Relaxed crystal structures

Sc5Si3 (P63/mcm), relaxed in PBE:
{"group": "P6_3/mcm", "cell": {"a": 7.896, "c": 5.828}, "sites": [["Sc", "4d", "1/3", "2/3", 0], ["Sc", "6g", 0.242, 0, 0.25], ["Si", "6g", 0.605, 0, 0.25]]}

Sc5Tl3 (P63/mcm), relaxed in r2SCAN:
{"group": "P6_3/mcm", "cell": {"a": 8.48, "c": 6.147}, "sites": [["Sc", "4d", "1/3", "2/3", 0], ["Sc", "6g", 0.2359, 0, 0.25], ["Tl", "6g", 0.6013, 0, 0.25]]}

Sc5Tl3 (P63/mcm), relaxed in PBEsol:
{"group": "P6_3/mcm", "cell": {"a": 8.421, "c": 6.056}, "sites": [["Sc", "4d", "1/3", "2/3", 0], ["Sc", "6g", 0.2344, 0, 0.25], ["Tl", "6g", 0.6006, 0, 0.25]]}

Sc5Tl3 (I4/mcm), relaxed in r2SCAN:
{"group": "I4/mcm", "cell": {"a": 11.327, "c": 5.87}, "sites": [["Sc", "4b", 0, 0.5, 0.25], ["Sc", "16k", 0.0812, 0.2196, 0], ["Tl", "4a", 0, 0, 0.25], ["Tl", "8h", 0.1603, 0.6603, 0]]}

Sc5Tl3 (I4/mcm), relaxed in r2SCAN:
{"group": "I4/mcm", "cell": {"a": 7.723, "c": 12.712}, "sites": [["Sc", "4c", 0, 0, 0], ["Sc", "16l", 0.1542, 0.6542, 0.1548], ["Tl", "4a", 0, 0, 0.25], ["Tl", "8h", 0.3568, 0.8568, 0]]}
